Relaxed structures: Ra2LuMoO6

In Ra2LuMoO6, one O atom in 18 was replaced by N, P or Se. All runs used one cell of 30 atoms, in which the atoms and the lattice relaxed.

Ra2LuMoO6 (I4/mmm), relaxed in r2SCAN:
{"group": "I4/mmm", "cell": {"a": 5.944, "c": 8.404}, "sites": [["Lu", "2a", 0, 0, 0], ["Mo", "2b", 0, 0, 0.5], ["O", "4e", 0, 0, 0.2642], ["O", "8h", 0.2359, 0.2359, 0.5], ["Ra", "4d", 0, 0.5, 0.25]]}

Ra2LuMoO6 (I4/mmm), relaxed in PBEsol:
{"group": "I4/mmm", "cell": {"a": 5.904, "c": 8.347}, "sites": [["Lu", "2a", 0, 0, 0], ["Mo", "2b", 0, 0, 0.5], ["O", "4e", 0, 0, 0.2639], ["O", "8h", 0.2362, 0.2362, 0.5], ["Ra", "4d", 0, 0.5, 0.25]]}

N substituting for O in Ra2LuMoO6 (I4/mmm), 1 in 18, relaxed in r2SCAN:
30
Lattice="0 -4.2011 -4.2011 0 -4.2011 4.2011 -12.6816 0 4.2011" pbc="T T T"
O -4.199 -4.201 -2.234
O -0.007 -4.201 -1.982
O -4.199 -6.436 0
O -0.007 -6.183 0
N -10.383 -4.201 0
Mo -8.6 -4.201 0
O -6.392 -4.201 0
Lu -4.276 -4.201 0
O -1.97 -4.201 0
Mo -0.012 -4.201 0
O -0.007 -2.219 0
O -4.199 -1.967 0
O -8.433 -4.201 1.992
O -0.007 -4.201 1.982
Ra -10.574 -6.302 2.101
Ra -6.372 -6.302 2.101
Ra -2.129 -6.302 2.101
Ra -10.574 -2.101 2.101
Ra -6.372 -2.101 2.101
Ra -2.129 -2.101 2.101
O -4.199 -4.201 2.234
O -8.433 -6.41 4.201
O -10.697 -4.201 4.201
Lu -8.452 -4.201 4.201
O -6.19 -4.201 4.201
Mo -4.221 -4.201 4.201
O -2.241 -4.201 4.201
Lu -0.04 -4.201 4.201
O -8.433 -1.992 4.201
O -8.433 -4.201 6.41

N substituting for O in Ra2LuMoO6 (I4/mmm), 1 in 18, relaxed in PBEsol:
30
Lattice="0 -4.1724 -4.1724 0 -4.1724 4.1724 -12.5903 0 4.1724" pbc="T T T"
O -4.173 -4.172 -2.215
O -0.011 -4.172 -1.968
O -4.173 -6.387 0
O -0.011 -6.141 0
N -10.322 -4.172 0
Mo -8.523 -4.172 0
O -6.36 -4.172 0
Lu -4.239 -4.172 0
O -1.968 -4.172 0
Mo -0.013 -4.172 0
O -0.011 -2.204 0
O -4.173 -1.957 0
O -8.369 -4.172 1.981
O -0.011 -4.172 1.968
Ra -10.49 -6.259 2.086
Ra -6.323 -6.259 2.086
Ra -2.11 -6.259 2.086
Ra -10.49 -2.086 2.086
Ra -6.323 -2.086 2.086
Ra -2.11 -2.086 2.086
O -4.173 -4.172 2.215
O -8.369 -6.363 4.172
O -10.619 -4.172 4.172
Lu -8.388 -4.172 4.172
O -6.153 -4.172 4.172
Mo -4.189 -4.172 4.172
O -2.225 -4.172 4.172
Lu -0.028 -4.172 4.172
O -8.369 -1.981 4.172
O -8.369 -4.172 6.363

P substituting for O in Ra2LuMoO6 (I4/mmm), 1 in 18, relaxed in r2SCAN:
30
Lattice="0 -4.2158 -4.2158 0 -4.2158 4.2158 -13.0679 0 4.2158" pbc="T T T"
O -4.341 -4.216 -2.246
O -0.134 -4.216 -1.965
O -4.341 -6.462 0
O -0.134 -6.181 0
P -10.791 -4.216 0
Mo -8.563 -4.216 0
O -6.488 -4.216 0
Lu -4.344 -4.216 0
O -2.091 -4.216 0
Mo -0.073 -4.216 0
O -0.134 -2.251 0
O -4.341 -1.969 0
O -8.508 -4.216 2.009
O -0.134 -4.216 1.965
Ra -10.915 -6.324 2.108
Ra -6.513 -6.324 2.108
Ra -2.253 -6.324 2.108
Ra -10.915 -2.108 2.108
Ra -6.513 -2.108 2.108
Ra -2.253 -2.108 2.108
O -4.341 -4.216 2.246
O -8.508 -6.422 4.216
O -11.079 -4.216 4.216
Lu -8.649 -4.216 4.216
O -6.338 -4.216 4.216
Mo -4.408 -4.216 4.216
O -2.414 -4.216 4.216
Lu -0.28 -4.216 4.216
O -8.508 -2.009 4.216
O -8.508 -4.216 6.422

P substituting for O in Ra2LuMoO6 (I4/mmm), 1 in 18, relaxed in PBEsol:
30
Lattice="0 -4.1865 -4.1865 0 -4.1865 4.1865 -12.9731 0 4.1865" pbc="T T T"
O -4.314 -4.186 -2.226
O -0.132 -4.186 -1.956
O -4.314 -6.412 0
O -0.132 -6.143 0
P -10.72 -4.186 0
Mo -8.489 -4.186 0
O -6.445 -4.186 0
Lu -4.305 -4.186 0
O -2.075 -4.186 0
Mo -0.066 -4.186 0
O -0.132 -2.23 0
O -4.314 -1.961 0
O -8.448 -4.186 1.998
O -0.132 -4.186 1.956
Ra -10.822 -6.28 2.093
Ra -6.466 -6.28 2.093
Ra -2.234 -6.28 2.093
Ra -10.822 -2.093 2.093
Ra -6.466 -2.093 2.093
Ra -2.234 -2.093 2.093
O -4.314 -4.186 2.226
O -8.448 -6.374 4.186
O -10.996 -4.186 4.186
Lu -8.589 -4.186 4.186
O -6.308 -4.186 4.186
Mo -4.382 -4.186 4.186
O -2.399 -4.186 4.186
Lu -0.28 -4.186 4.186
O -8.448 -1.998 4.186
O -8.448 -4.186 6.374

Se substituting for O in Ra2LuMoO6 (I4/mmm), 1 in 18, relaxed in r2SCAN:
30
Lattice="0 -4.2264 -4.2264 0 -4.2264 4.2264 -13.1345 0 4.2264" pbc="T T T"
O -4.377 -4.226 -2.243
O -0.149 -4.226 -1.977
O -4.377 -6.469 0
O -0.149 -6.203 0
Se -10.884 -4.226 0
Mo -8.441 -4.226 0
O -6.499 -4.226 0
Lu -4.319 -4.226 0
O -2.101 -4.226 0
Mo -0.085 -4.226 0
O -0.149 -2.249 0
O -4.377 -1.984 0
O -8.527 -4.226 1.995
O -0.149 -4.226 1.977
Ra -11.033 -6.34 2.113
Ra -6.505 -6.34 2.113
Ra -2.274 -6.34 2.113
Ra -11.033 -2.113 2.113
Ra -6.505 -2.113 2.113
Ra -2.274 -2.113 2.113
O -4.377 -4.226 2.243
O -8.527 -6.458 4.226
O -11.147 -4.226 4.226
Lu -8.679 -4.226 4.226
O -6.4 -4.226 4.226
Mo -4.447 -4.226 4.226
O -2.437 -4.226 4.226
Lu -0.339 -4.226 4.226
O -8.527 -1.995 4.226
O -8.527 -4.226 6.458
